Relaxed structures: amorphous SiO2/HfO2 with an oxide layer of 75% Pb and 25% Nb

Each slab has the added oxide between SiO2 below and HfO2 above. Learned potentials melted, quenched and relaxed it. DFT then relaxed only its middle, for up to 12 steps.

A slab (Hf24Nb2O107Pb6Si24), relaxed in r2SCAN:
163
Lattice="10.5 0 0 0 10.5 0 0 0 29" pbc="T T F"
O 4.016 4.548 5.047
O 9.2 5.596 5.118
O 5.059 8.904 5.127
O 1.372 5.433 5.166
O 3.246 7.139 5.226
O 6.581 5.103 5.252
O 7.426 7.683 5.292
O 5.934 2.507 5.41
O 7.062 10.428 5.364
O 8.515 2.015 5.513
O 2.529 9.743 5.505
Si 2.9 5.617 5.634
O 0.161 3.307 5.686
Si 5.436 4.038 5.718
Si 7.759 6.128 5.701
O 0.315 0.647 5.816
Si 0.003 4.905 5.839
Si 3.629 8.592 5.798
Si 6.535 8.962 5.793
Si 7.073 1.446 5.944
Si 9.963 1.967 6.216
Si 1.467 10.311 6.589
O 5.168 4.098 7.333
O 2.956 5.472 7.259
O 7.894 6.068 7.312
O 0.84 8.974 7.308
O 10.377 5.223 7.438
O 3.792 8.636 7.434
O 6.391 8.9 7.432
O 7.075 1.338 7.562
O 2.117 0.875 7.663
O 9.82 1.981 7.836
O 5.305 6.587 7.793
O 4.625 1.343 8.142
Si 4.356 5.309 8.057
Si 5.158 8.145 8.175
Si 9.157 5.873 8.291
Si 3.165 1.359 8.741
O 9.642 7.356 8.744
Si 0.087 8.691 8.746
Si 6.101 1.675 8.816
O 9.675 10.037 8.927
Si 9.743 1.122 9.235
O 6.513 3.161 9.343
O 2.713 2.808 9.373
O 8.646 4.899 9.494
O 4.023 5.316 9.621
O 5.343 8.432 9.736
O 1.136 8.53 9.932
O 0.534 1.567 10.087
O 2.897 0.605 10.227
O 5.985 0.788 10.173
Si 7.403 4.171 10.241
O 8.582 1.398 10.335
Si 1.966 2.003 10.606
O 6.379 5.343 10.772
Si 4.784 5.539 11.016
Si 5.541 8.337 11.348
O 7.892 3.473 11.617
Pb 2.254 9.082 11.639
Si 5.561 0.664 11.727
O 4.609 7.026 11.682
O 4.785 9.713 11.885
O 4.122 4.497 12.015
O 2.121 2.503 12.075
O 6.973 8.33 12.059
Nb 8.562 1.685 12.32
O 4.681 1.896 12.26
O 10.308 1.792 12.633
O 6.882 0.519 12.66
Si 4.403 3.309 13.061
O 9.084 10.078 13.303
Pb 7.418 4.896 13.603
O 1.332 10.374 13.665
Hf 1.5 2.081 13.979
O 8.265 2.654 13.962
O 5.676 3.663 13.968
Nb 7.289 9.037 13.97
O 3.229 3.219 14.179
Si 10.318 10.223 14.301
O 5.744 8.196 14.446
O 0.473 3.565 14.818
O 8.401 7.783 14.803
O 10.311 1.064 15.236
O 3.375 8.676 15.409
O 0.126 9.036 15.409
O 7.158 10.268 15.466
O 2.568 1.217 15.635
Hf 9.274 2.836 15.748
O 7.974 4.422 15.863
Pb 4.557 2.514 16.03
Hf 2.018 9.866 15.959
O 5.883 6.012 16.179
Hf 4.919 7.763 16.289
Pb 1.445 4.927 16.442
Hf 9.366 7.746 16.643
Si 7.075 5.239 16.955
O 8.363 1.792 17.199
O 3.349 3.996 17.267
Hf 7.222 0.142 17.453
O 10.217 3.57 17.501
O 8.147 6.348 17.534
O 0.575 7.334 17.509
O 3.592 6.955 17.598
O 5.943 8.818 17.698
O 8.833 9.273 17.723
O 6.338 4.085 17.893
O 2.263 9.651 17.904
O 5.671 1.205 18.195
Hf 3.861 5.096 18.838
Hf 2.152 7.842 18.873
Hf 9.526 2.334 19.049
O 0.201 0.709 19.281
Hf 6.157 2.726 19.348
O 2.095 5.84 19.322
O 5.524 6.149 19.28
O 8.067 0.697 19.401
Hf 5.83 7.98 19.583
Pb 2.45 0.809 19.668
Pb 10.168 5.462 19.666
Hf 9.391 9.68 19.699
O 7.942 3.28 20.041
O 4.377 3.412 19.967
O 3.956 8.499 20.04
O 0.422 3.347 20.096
O 7.721 8.492 20.138
O 0.617 8.552 20.081
O 2.429 4.747 21.76
O 5.931 4.748 21.759
O 9.429 4.747 21.758
O 2.428 9.999 21.771
O 5.931 9.998 21.769
O 9.428 9.999 21.774
O 2.429 2.219 21.959
O 5.927 2.22 21.96
O 9.428 2.22 21.96
O 2.429 7.473 21.964
O 5.928 7.472 21.963
O 9.429 7.472 21.964
Hf 0.679 3.333 22.241
Hf 4.178 3.333 22.243
Hf 7.677 3.334 22.241
Hf 0.679 8.587 22.256
Hf 4.18 8.585 22.254
Hf 7.679 8.586 22.255
Hf 2.428 5.995 23.346
Hf 5.928 5.995 23.346
Hf 9.428 5.994 23.346
Hf 2.429 0.75 23.354
Hf 5.928 0.748 23.353
Hf 9.427 0.752 23.355
O 0.678 4.699 23.716
O 4.18 4.699 23.716
O 7.681 4.7 23.716
O 0.68 9.953 23.731
O 4.183 9.951 23.728
O 7.677 9.953 23.73
O 0.679 1.895 23.77
O 4.177 1.893 23.774
O 7.676 1.895 23.772
O 0.679 7.139 23.775
O 4.177 7.139 23.776
O 7.676 7.14 23.774

A slab (Hf24Nb2O107Pb6Si24), relaxed in r2SCAN:
163
Lattice="10.5 0 0 0 10.5 0 0 0 30" pbc="T T F"
O 6.726 3.791 5.307
O 4.233 2.712 5.377
O 1.91 1.123 5.766
O 9.252 4.657 5.803
Si 5.255 3.833 5.992
O 4.84 5.424 5.971
O 0.233 6.815 6.12
O 0.331 9.541 6.142
Si 3.357 1.663 6.293
Si 7.985 3.82 6.335
O 4.16 0.255 6.521
O 8.543 8.26 6.596
O 8.288 2.269 6.653
Si 10.364 5.351 6.758
Si 10.164 8.204 6.755
Si 1.011 0.326 6.868
O 1.026 4.237 6.901
O 6.202 9.382 6.995
O 4.175 7.852 7.127
Si 4.406 6.244 7.337
Si 4.647 9.438 7.374
O 10.489 1.35 7.573
O 2.946 2.609 7.574
O 5.408 3.419 7.589
Si 7.622 9.087 7.649
O 7.623 4.59 7.725
O 3.037 5.492 7.727
Si 8.918 1.454 7.892
Si 2.288 4.052 7.902
O 8.337 10.475 7.985
O 1.908 10.267 8.092
O 9.9 5.67 8.291
O 10.433 8.205 8.369
O 5.475 5.844 8.545
Si 6.268 4.406 8.578
O 4.267 9.809 8.915
O 7.386 8.302 9.034
O 8.599 2.178 9.289
Si 10.288 6.881 9.296
Si 2.818 10.496 9.438
O 1.998 4.097 9.486
O 6.807 3.95 10.04
O 3.266 1.328 10.2
O 1.105 6.515 10.154
O 9.032 6.896 10.379
O 3.653 6.034 10.542
Si 7.618 7.677 10.479
O 1.944 9.657 10.544
Si 7.758 2.683 10.598
Si 2.154 5.329 10.577
O 6.282 6.919 11.005
Pb 5.669 10.398 11.149
O 6.695 1.749 11.287
O 7.859 8.929 11.5
Si 4.78 6.529 11.598
O 9.01 2.867 11.707
Si 1.236 10.014 11.947
O 1.944 4.554 11.955
O 0.685 1.109 12.081
Pb 2.946 2.598 12.136
O 10.42 9.094 12.111
O 4.182 7.846 12.331
O 5.061 5.274 12.591
Si 9.737 1.772 12.68
Si 8.919 9.391 12.658
O 8.762 0.487 12.846
O 2.302 9.686 13.118
O 4.888 10.247 13.245
Si 3.83 9.055 13.391
O 8.565 8.626 13.997
O 10.094 2.362 14.138
Pb 8.362 6.425 14.148
Si 5.008 5.034 14.202
O 5.408 3.507 14.554
O 3.539 5.429 14.772
O 6.07 6.133 14.84
O 3.737 8.407 14.868
O 8.004 1.978 15.722
Si 9.629 2.34 15.732
Hf 3.611 6.855 16.138
O 7.553 4.534 16.225
O 8.021 7.39 16.206
Pb 7.337 9.996 16.236
Hf 6.263 2.914 16.254
O 10.072 3.783 16.364
Pb 2.238 9.944 16.393
O 10.342 1.169 16.608
O 5.436 1.123 16.752
O 2.008 7.73 16.829
Nb 6.877 6.109 16.894
O 5.324 7.575 16.938
O 5.104 4.675 17.047
Pb 10.162 7.874 18.094
O 8.525 5.873 18.203
Hf 9.873 4.28 18.282
O 8.753 9.972 18.257
O 8.755 2.574 18.418
O 3.695 9.729 18.354
O 1.033 9.993 18.417
O 6.195 2.91 18.5
O 3.656 6.166 18.51
O 3.74 2.756 18.582
O 6.209 9.682 18.602
Hf 4.95 0.917 18.726
Hf 10.098 0.989 18.714
O 6.167 6.19 18.805
O 0.792 2.849 18.894
Nb 4.723 4.421 18.94
Hf 4.95 8.046 18.921
O 0.717 5.636 19.038
Hf 2.236 6.372 20.038
Hf 2.211 9.702 20.027
Hf 7.656 9.694 20.042
Hf 2.324 2.534 20.086
Hf 7.556 2.675 20.059
Hf 7.714 6.201 20.126
O 8.688 7.927 20.071
O 3.449 0.875 20.238
O 8.723 4.401 20.288
O 3.125 4.469 20.307
O 3.455 8.036 20.276
O 6.141 1.026 20.436
O 8.712 0.951 20.354
O 0.901 0.909 20.537
O 5.95 4.383 20.512
O 0.956 8.004 20.481
O 6.177 7.993 20.561
O 1.981 2.717 22.174
O 7.231 2.72 22.173
O 1.979 6.207 22.175
O 7.23 6.21 22.175
O 1.977 9.708 22.171
O 7.227 9.713 22.17
O 4.704 2.71 22.374
O 9.952 2.711 22.368
O 4.701 6.207 22.375
O 9.951 6.21 22.371
O 4.699 9.706 22.368
O 9.95 9.711 22.362
Hf 0.565 0.961 22.654
Hf 5.813 0.957 22.655
Hf 0.568 4.46 22.658
Hf 5.818 4.46 22.662
Hf 0.564 7.96 22.654
Hf 5.813 7.957 22.657
Hf 3.229 2.707 23.761
Hf 8.479 2.709 23.758
Hf 3.228 6.205 23.763
Hf 8.479 6.21 23.76
Hf 3.226 9.704 23.759
Hf 8.478 9.71 23.754
O 1.931 0.961 24.128
O 7.182 0.963 24.127
O 1.934 4.46 24.136
O 7.185 4.463 24.137
O 1.931 7.957 24.13
O 7.183 7.964 24.129
O 4.372 0.952 24.181
O 9.623 0.957 24.179
O 4.377 4.455 24.187
O 9.627 4.458 24.181
O 4.372 7.957 24.185
O 9.624 7.963 24.18

A slab (Hf24Nb2O107Pb6Si24), relaxed in r2SCAN:
163
Lattice="10.5 0 0 0 10.5 0 0 0 30" pbc="T T F"
O 2.177 1.953 5.127
O 4.917 3.121 5.389
O 10.025 1.533 5.545
O 7.594 2.522 5.641
O 1.139 9.95 5.647
O 7.888 10.375 5.774
Si 1.027 1.058 5.905
Si 3.613 2.255 5.9
O 4.228 0.771 6.074
Si 8.544 1.323 6.19
Si 6.32 3.353 6.226
O 6.665 4.953 6.234
O 7.317 7.693 6.171
O 0.892 7.412 6.386
O 9.104 5.886 6.507
O 3.289 8.769 6.525
O 0.946 4.78 6.728
Si 1.653 8.799 6.694
Si 7.544 6.204 6.814
Si 7.343 9.203 6.774
Si 0.102 6.146 7.035
Si 4.272 9.977 7.044
O 3.107 3.1 7.2
O 5.803 9.532 7.166
O 1.308 1.248 7.511
O 6.145 2.661 7.705
Si 2.081 4.221 7.735
O 8.712 1.345 7.834
O 3.034 5.487 8.091
O 8.376 9.32 8.054
O 1.35 9.315 8.236
O 3.615 0.023 8.429
O 7.179 6.339 8.393
Si 2.012 0.276 8.622
O 10.498 6.438 8.615
Si 8.544 0.18 8.958
O 1.504 3.758 9.199
O 5.181 4.383 9.201
Si 6.082 3.067 9.279
Si 4.028 5.486 9.358
O 4.782 6.907 9.39
O 9.917 0.039 9.721
Si 6.368 6.829 9.723
O 7.617 3.299 9.819
O 7.349 0.274 9.982
O 1.725 0.914 10.086
Si 10.367 6.683 10.224
O 5.405 2.042 10.349
O 6.683 8.303 10.29
Si 1.784 4.334 10.728
O 3.198 5.17 10.697
Si 0.237 0.949 10.75
O 8.859 6.55 10.79
O 0.243 8.168 10.795
O 9.838 2.279 11.003
O 0.688 5.524 10.985
O 6.522 5.798 10.987
Si 7.113 9.6 11.106
Si 8.365 2.954 11.228
Si 5.879 1.495 11.823
Si 7.897 5.795 11.848
O 1.808 3.233 11.86
O 8.474 9.308 11.925
O 5.908 10.331 11.924
O 7.425 1.966 12.089
O 8.523 4.314 12.091
Si 10.076 8.982 12.084
O 0.333 10.499 12.081
Pb 2.847 9.415 12.623
O 4.945 2.069 12.963
O 7.62 6.533 13.236
O 0.018 8.311 13.438
O 2.844 0.78 13.703
Pb 1.239 2.31 13.778
Pb 0.662 6.21 14.286
Pb 4.826 4.973 14.59
O 2.663 8.759 14.639
Nb 4.376 1.54 14.784
Si 7.69 6.575 14.908
O 5.198 10.435 15.126
O 2.909 2.843 15.183
O 5.78 2.807 15.283
O 9.228 6.373 15.321
O 7.121 8.037 15.401
O 6.762 5.395 15.51
O 1.152 7.234 16.207
Pb 9.656 3.318 16.318
O 4.223 7.329 16.292
Pb 9.627 8.937 16.255
O 1.114 4.584 16.376
Nb 2.499 8.675 16.46
Hf 5.673 8.92 16.549
O 4.25 4.487 16.723
O 4.196 1.801 17.101
O 1.203 9.88 17.066
Hf 5.764 3.113 17.297
Hf 2.472 3.311 17.287
O 3.898 9.712 17.339
O 0.806 2.083 17.381
O 7.728 2.888 17.718
Hf 0.797 6.057 17.92
O 6.381 10.326 17.91
Hf 4.281 6.144 18.016
O 9.733 7.524 17.992
O 9.661 4.802 18.082
O 5.948 7.561 18.088
O 2.526 7.588 18.305
O 9.342 10.288 18.281
O 5.985 4.846 18.416
O 2.529 5.031 18.453
Hf 0.595 0.714 18.876
Hf 4.21 0.71 18.925
Hf 7.902 4.694 18.902
Hf 7.784 0.772 19.125
O 2.799 2.404 19.192
O 5.881 2.071 19.264
O 2.426 10.457 19.379
O 9.488 1.979 19.512
Hf 9.495 8.132 19.836
Hf 6.057 8.18 19.94
O 0.604 6.506 19.997
O 7.83 6.452 19.987
O 4.385 6.629 20.037
O 4.487 9.357 20.042
Hf 2.515 8.536 20.056
O 0.579 9.224 20.137
O 7.749 9.291 20.07
O 7.814 3.877 20.734
O 0.797 3.878 20.909
O 4.304 3.907 20.936
O 7.641 1.328 21.144
O 0.821 1.359 21.13
O 4.292 1.353 21.14
Hf 5.936 2.801 21.325
Hf 2.557 2.875 21.251
Hf 9.668 2.807 21.357
O 6.021 7.302 21.749
O 2.519 7.303 21.755
O 9.534 7.299 21.754
Hf 0.791 5.765 21.953
Hf 4.291 5.769 21.952
Hf 7.796 5.766 21.951
O 6.041 4.782 22.449
O 2.524 9.873 22.431
O 6.03 9.875 22.42
O 9.524 9.869 22.434
O 2.54 4.78 22.45
O 9.54 4.776 22.459
Hf 0.77 0.472 22.979
Hf 4.271 0.474 22.968
Hf 7.773 0.474 22.98
O 2.53 1.81 23.134
O 6.029 1.81 23.136
O 9.531 1.806 23.152
Hf 2.527 8.205 23.56
Hf 6.028 8.21 23.555
Hf 9.53 8.202 23.562
O 0.781 6.951 23.698
O 4.281 6.955 23.692
O 7.781 6.957 23.689
O 0.776 9.392 24.28
O 4.283 9.396 24.272
O 7.77 9.395 24.28

A slab (Hf24Nb2O107Pb6Si24), relaxed in r2SCAN:
163
Lattice="10.5 0 0 0 10.5 0 0 0 30" pbc="T T F"
O 7.251 0.693 5.488
O 0.292 7.362 5.519
O 4.544 0.043 5.572
O 1.915 9.595 5.644
O 9.718 9.804 5.604
O 3.735 7.748 5.713
O 0.119 4.393 5.937
O 5.562 2.706 5.962
Si 5.759 1.071 6.125
Si 0.486 8.895 6.089
Si 3.477 9.357 6.094
Si 8.717 0.44 6.22
O 9.642 1.796 6.219
O 4.323 5.068 6.219
Si 0.344 5.976 6.416
Si 3.5 6.407 6.676
Si 5.507 4.121 6.834
Si 10.071 3.192 6.931
O 1.92 6.02 6.893
O 6.832 5.11 6.966
O 9.479 6.137 7.345
O 5.866 0.78 7.722
O 8.721 3.647 7.696
O 0.529 8.757 7.723
O 3.595 9.379 7.723
O 8.28 10.356 7.692
Si 8.234 5.179 7.833
O 0.654 3.058 8.147
O 4.152 6.838 8.102
O 6.113 8.684 8.108
O 5.189 3.599 8.342
Si 6.819 10.139 8.375
Si 4.563 8.34 8.527
O 0.574 0.648 8.719
Si 0.458 9.596 9.095
Si 1.199 2.073 9.27
O 2.808 2.356 9.259
O 7.94 5.569 9.372
Si 4.227 3.135 9.566
O 9.61 9.203 9.89
O 1.676 9.064 10.027
O 6.95 10.291 9.976
O 4.402 8.557 10.089
O 3.977 4.504 10.426
O 5.063 2.122 10.487
O 0.514 2.37 10.726
O 10.009 4.807 10.852
Si 8.544 5.548 10.887
O 2.059 6.683 11.35
O 8.765 7.119 11.323
Si 1.791 8.279 11.434
Si 9.381 8.592 11.361
Si 6.926 10.126 11.573
Si 0.376 3.71 11.666
Si 4.5 8.342 11.681
O 1.878 4.128 12.009
O 7.588 4.878 11.959
Nb 3.34 5.353 11.977
O 4.66 6.786 12.042
Si 5.024 1.771 12.069
O 0.326 8.558 12.146
O 5.848 9.073 12.146
O 8.365 9.603 12.124
O 6.522 1.037 12.244
O 3.056 8.843 12.275
O 3.832 0.929 12.611
O 5.229 3.188 12.88
O 10.183 3.452 13.137
Pb 7.681 3.214 13.371
O 3.759 4.998 13.806
Pb 2.258 1.416 14.226
O 0.541 5.718 14.18
Pb 7.046 6.936 14.319
Si 4.706 3.768 14.386
Si 10.295 4.382 14.555
Pb 0.472 7.826 14.733
O 6.086 4.316 15.059
O 8.757 4.593 15.083
O 5.941 8.693 15.099
O 3.945 2.627 15.171
Pb 6.415 0.511 15.311
O 2.376 10.086 15.437
O 8.822 0.015 15.526
O 8.766 7.784 15.595
O 0.494 3.421 15.657
O 3.573 7.502 16.566
O 7.244 2.308 16.7
Hf 7.479 4.311 16.798
Nb 8.913 9.279 16.823
O 6.429 6.39 16.924
Hf 5.424 8.188 16.931
O 0.299 8.521 17.105
Hf 2.424 9.173 17.095
Si 0.376 3.621 17.292
O 6.959 9.893 17.361
O 0.66 5.229 17.572
O 9.359 3.251 17.829
O 4.306 9.686 17.819
O 1.539 2.706 17.909
Pb 3.121 5.589 17.987
O 6.099 4.167 18.279
O 8.488 5.484 18.344
O 9.246 0.194 18.369
Hf 7.579 1.406 18.444
O 1.863 10.413 18.607
O 8.645 8.092 18.671
Hf 10.286 6.747 18.761
O 2.098 7.517 18.838
O 5.624 1.355 19.007
Hf 6.475 6.106 19.093
O 5.727 7.973 19.097
Hf 5.348 9.947 19.616
Hf 1.734 1.804 19.671
O 4.685 5.33 19.941
O 7.542 2.696 19.981
Hf 5.347 3.32 20.05
Hf 9.13 4.006 20.004
Hf 9.162 9.524 20.04
O 3.5 2.683 20.052
Hf 1.874 9.072 20.129
O 0.144 2.756 20.24
O 10.45 5.539 20.331
O 0.101 8.114 20.264
O 7.307 10.346 20.353
O 3.634 10.268 20.539
O 0.423 0.101 20.566
O 7.418 5.324 20.611
O 2.033 4.06 22.156
O 5.532 4.058 22.154
O 9.029 4.061 22.157
O 2.034 9.311 22.153
O 5.531 9.307 22.155
O 9.029 9.31 22.152
O 2.033 1.337 22.349
O 5.531 1.334 22.349
O 9.031 1.337 22.348
O 2.031 6.586 22.347
O 5.531 6.583 22.349
O 9.031 6.585 22.348
Hf 0.281 0.223 22.636
Hf 3.781 0.22 22.64
Hf 7.281 0.22 22.639
Hf 0.28 5.471 22.64
Hf 3.78 5.469 22.637
Hf 7.28 5.469 22.64
Hf 2.033 2.806 23.74
Hf 5.532 2.805 23.738
Hf 9.031 2.805 23.74
Hf 2.032 8.056 23.736
Hf 5.532 8.053 23.738
Hf 9.031 8.056 23.736
O 0.281 4.099 24.113
O 3.782 4.097 24.111
O 7.279 4.096 24.112
O 0.28 9.349 24.106
O 3.781 9.346 24.112
O 7.282 9.347 24.111
O 0.281 1.658 24.164
O 3.781 1.656 24.167
O 7.282 1.656 24.166
O 0.281 6.909 24.164
O 3.78 6.905 24.163
O 7.281 6.906 24.165

A slab (Hf24Nb2O107Pb6Si24), relaxed in r2SCAN:
163
Lattice="10.5 0 0 0 10.5 0 0 0 30" pbc="T T F"
O 6.674 5.241 5.434
O 9.338 4.465 5.574
O 5.724 2.921 5.678
O 8.583 6.984 5.663
O 5.652 0.36 5.807
O 3.814 4.537 5.889
O 0.122 8.522 5.905
O 7.84 9.416 5.902
O 0.932 2.723 5.95
O 1.144 0.239 6.148
Si 5.435 4.437 6.133
Si 8.158 5.497 6.063
O 5.369 8.294 6.054
O 3.397 1.702 6.241
O 3.029 6.829 6.27
Si 9.041 8.372 6.319
Si 5.002 1.686 6.424
Si 0.051 3.935 6.528
Si 6.322 9.556 6.468
Si 1.845 1.586 6.651
O 1.177 5.092 6.75
O 2.973 9.179 6.795
Si 1.333 9.261 6.752
Si 2.759 5.348 6.852
Si 4.019 7.942 6.886
O 5.596 4.886 7.695
O 8.157 5.403 7.691
O 9.838 3.473 7.923
O 8.956 8.503 7.941
O 5.412 1.902 7.969
O 6.14 9.698 8.086
O 1.737 1.59 8.27
O 4.577 7.365 8.322
O 0.969 8.95 8.309
O 3.217 5.222 8.434
Si 8.679 4.283 8.741
Si 4.744 5.787 8.748
O 9.903 0.354 9.004
Si 9.995 9.21 8.954
O 7.448 3.324 9.199
Si 6.227 2.289 9.339
Si 0.745 1.217 9.554
Si 6.178 9.924 9.65
O 6.799 0.884 9.903
O 9.205 5.041 10.047
O 5.444 5.708 10.139
O 9.745 8.577 10.401
O 4.704 9.671 10.398
O 0.309 2.467 10.453
O 1.616 0.225 10.576
O 5.336 2.907 10.551
O 6.904 8.881 10.715
Si 8.915 5.431 11.569
Si 5.516 8.915 11.618
Si 5.771 5.934 11.677
O 7.392 6.013 11.794
Si 10.061 8.133 11.921
O 10.072 6.492 11.969
O 5.149 7.394 12.115
Si 1.605 10.229 12.12
Si 5.431 3.112 12.169
O 1.109 8.654 12.198
O 5.042 4.705 12.441
Pb 0.668 2.823 12.561
O 9.079 4.157 12.565
O 4.425 2.002 12.777
O 6.866 2.937 12.863
O 5.561 9.9 12.901
O 3.058 10.3 12.857
O 0.549 0.597 13.001
O 9.095 8.593 13.105
Si 4.427 0.493 13.421
Si 7.978 3.731 13.803
Pb 2.324 6.837 14.065
Pb 7.186 7.4 14.302
O 8.819 2.64 14.646
O 7.494 5.02 14.586
Pb 10.224 9.777 14.874
O 4.665 0.642 14.99
O 4.419 6.92 15.187
O 1.724 8.579 15.225
O 4.734 3.878 15.819
O 7.585 8.989 15.808
O 2.32 5.385 15.904
O 0.18 1.434 16.152
O 6.841 1.892 16.452
O 9.773 4.495 16.544
Nb 4.318 5.579 16.471
Hf 4.715 2.03 16.627
O 2.82 0.762 16.665
Hf 8.947 2.609 16.678
Pb 3.337 9.022 16.707
Hf 7.051 10.39 16.996
Hf 1.103 4.813 17.385
Nb 1.333 1.324 17.614
O 2.654 3.011 17.596
O 5.795 6.266 17.587
O 5.215 0.286 17.734
O 8.739 0.635 17.763
O 0.137 2.877 18.044
O 0.374 6.525 18.053
Pb 8.116 5.68 18.155
O 3.439 5.895 18.192
O 5.082 3.07 18.484
O 0.59 10.267 18.537
O 8.209 3.33 18.753
O 7.059 9.353 18.832
O 3.312 10.157 19.259
O 1.476 4.486 19.535
Hf 5.009 6.358 19.537
Hf 3.195 3.203 19.571
Hf 8.662 10.336 19.599
O 1.67 1.809 19.809
Hf 5.279 10.241 19.752
Hf 6.448 3.08 19.921
O 6.613 5.147 19.873
O 7.005 1.083 20.036
Hf 10.325 3.253 19.967
Hf 0.337 6.898 19.967
Hf 1.679 10.066 20.216
O 1.815 8.119 20.257
O 4.831 8.278 20.266
O 9.553 8.494 20.325
O 9.627 5.108 20.438
O 9.608 1.4 20.487
O 4.426 1.645 20.467
O 4.119 4.791 20.477
O 0.398 3.193 22.061
O 5.647 3.179 22.055
O 0.406 6.699 22.072
O 5.655 6.674 22.063
O 0.405 10.184 22.064
O 5.653 10.176 22.06
O 3.118 3.182 22.248
O 8.37 3.188 22.255
O 3.125 6.685 22.26
O 8.376 6.687 22.267
O 3.124 10.183 22.257
O 8.374 10.183 22.26
Hf 4.234 1.433 22.537
Hf 9.484 1.438 22.541
Hf 4.238 4.931 22.538
Hf 4.24 8.433 22.543
Hf 9.489 4.937 22.551
Hf 9.492 8.438 22.555
Hf 1.65 3.186 23.645
Hf 6.896 3.181 23.643
Hf 1.651 10.186 23.649
Hf 6.9 10.181 23.648
Hf 1.656 6.687 23.655
Hf 6.901 6.68 23.651
O 0.35 1.445 24.015
O 5.599 1.432 24.014
O 0.357 4.941 24.025
O 5.603 4.925 24.017
O 0.356 8.445 24.036
O 5.604 8.429 24.021
O 2.794 1.437 24.067
O 8.041 1.434 24.066
O 2.8 4.932 24.066
O 8.046 4.93 24.076
O 2.799 8.438 24.072
O 8.046 8.434 24.078

A slab (Hf24Nb2O107Pb6Si24), relaxed in r2SCAN:
163
Lattice="10.5 0 0 0 10.5 0 0 0 30" pbc="T T F"
O 9.456 5.36 5.413
O 6.75 5.894 5.435
O 4.896 7.964 5.409
O 4.37 0.25 5.71
O 0.571 7.324 5.709
O 1.628 4.806 5.795
O 2.514 9.02 5.811
O 4.18 5.397 5.867
Si 5.356 6.507 6.028
Si 0.357 5.767 6.148
Si 4.083 9.208 6.133
O 6.089 2.103 6.176
O 3.513 2.834 6.154
Si 8.049 5.33 6.24
O 0.042 10.028 6.163
Si 1.043 8.726 6.37
Si 4.574 1.642 6.527
Si 3.06 4.377 6.468
O 7.927 3.803 6.748
O 8.487 1.21 6.945
Si 7.349 2.369 7.157
Si 9.803 0.37 7.367
O 8.207 6.273 7.56
O 5.62 6.753 7.611
O 4.476 9.098 7.714
O 0.142 5.611 7.769
O 1.114 8.47 7.962
O 4.504 1.344 8.132
O 0.369 1.413 8.072
O 2.906 4.525 8.091
Si 4.758 7.742 8.548
O 9.441 9.755 8.496
O 6.78 2.412 8.693
Si 9.351 6.058 8.674
O 3.315 7.041 8.714
Si 0.017 8.71 9.12
Si 2.748 5.624 9.271
Si 5.511 1.673 9.393
O 9.599 7.43 9.463
Si 0.762 1.745 9.618
O 9.307 4.936 9.837
O 0.903 3.304 9.928
O 5.612 7.852 9.908
O 1.305 5.846 9.962
O 2.164 1.024 10.107
O 5.813 0.384 10.268
O 5.02 2.9 10.355
Si 0.295 4.674 10.525
O 3.578 5.036 10.497
O 10.067 1.174 10.579
O 0.408 9.213 10.627
Si 4.817 4.272 11.124
O 6.022 5.387 11.135
Si 5.766 7.007 11.286
O 3.272 9.485 11.512
Si 2.628 0.465 11.571
Si 10.418 10.459 11.589
O 4.315 7.134 12.036
O 0.193 4.834 12.102
O 6.915 7.672 12.199
Pb 6.403 10.115 12.235
O 3.675 1.426 12.342
O 1.244 0.386 12.459
O 9.226 10.188 12.631
O 4.479 3.931 12.69
Si 3.579 8.411 12.723
Pb 9.871 6.685 12.789
Si 3.857 2.626 13.418
O 8.28 5.218 13.485
O 8.911 2.505 13.639
O 2.366 8.02 13.686
O 4.705 9.101 13.709
O 2.415 2.886 14.128
Pb 6.333 6.075 14.25
Hf 8.909 0.643 14.421
Si 8.543 3.872 14.38
O 4.895 2.189 14.564
O 7.001 3.717 15.04
O 7.169 1.109 15.236
O 8.48 9.312 15.33
O 2.713 0.232 15.393
O 10.463 1.118 15.522
Nb 1.741 1.711 15.489
Si 6.191 2.353 15.531
Pb 3.494 8.687 15.546
O 9.554 4.231 15.614
O 7.741 6.483 16.015
Nb 8.05 8.298 16.788
O 2.161 2.462 17.095
O 5.75 2.498 17.052
Hf 9.006 5.328 17.193
O 9.731 7.341 17.226
O 6.208 8.245 17.28
O 8.026 4.031 18.313
Pb 2.499 6.849 18.45
O 8.484 9.103 18.52
Pb 9.612 2.151 18.625
O 0.057 5.444 18.648
O 1.04 0.363 18.703
O 4.688 5.758 18.685
O 4.398 0.594 18.787
O 7.617 1.097 18.903
Hf 2.564 1.675 18.94
O 7.816 6.471 18.891
Hf 5.875 2.087 18.995
Hf 5.865 7.34 19.089
O 4.012 3.056 19.441
Hf 9.676 7.488 19.361
O 4.009 8.269 19.435
O 1.065 8.168 19.596
O 1.423 2.95 19.891
Hf 7.845 4.802 20.279
Hf 7.888 10.176 20.337
O 6.254 3.581 20.351
Hf 0.612 4.606 20.443
Hf 4.457 4.736 20.377
O 6.303 8.863 20.35
Hf 4.496 9.938 20.427
Hf 0.691 9.986 20.436
O 9.387 3.564 20.552
O 2.544 5.652 20.638
O 2.614 0.442 20.817
O 9.627 0.823 20.807
O 9.43 8.85 20.796
O 6.018 0.83 20.877
O 6.057 6.099 20.874
O 9.545 6.122 20.917
O 0.814 4.876 22.526
O 4.321 4.877 22.528
O 7.814 4.873 22.53
O 0.814 10.126 22.526
O 4.324 10.126 22.527
O 7.815 10.124 22.53
O 0.813 2.15 22.719
O 7.813 2.149 22.727
O 4.316 2.151 22.721
O 0.816 7.401 22.718
O 4.318 7.401 22.722
O 7.816 7.4 22.724
Hf 2.566 1.037 23.01
Hf 6.064 1.034 23.015
Hf 9.563 1.034 23.013
Hf 2.566 6.287 23.01
Hf 6.067 6.284 23.014
Hf 9.565 6.285 23.012
Hf 0.815 3.621 24.108
Hf 4.316 3.62 24.11
Hf 7.814 3.62 24.113
Hf 0.817 8.871 24.109
Hf 4.319 8.871 24.111
Hf 7.817 8.87 24.113
O 2.563 2.473 24.534
O 6.062 2.47 24.541
O 9.566 2.472 24.538
O 2.564 4.913 24.48
O 6.065 4.911 24.487
O 9.564 4.913 24.484
O 2.566 7.723 24.535
O 6.067 7.72 24.54
O 9.569 7.722 24.536
O 2.567 10.163 24.479
O 6.066 10.161 24.489
O 9.566 10.163 24.485
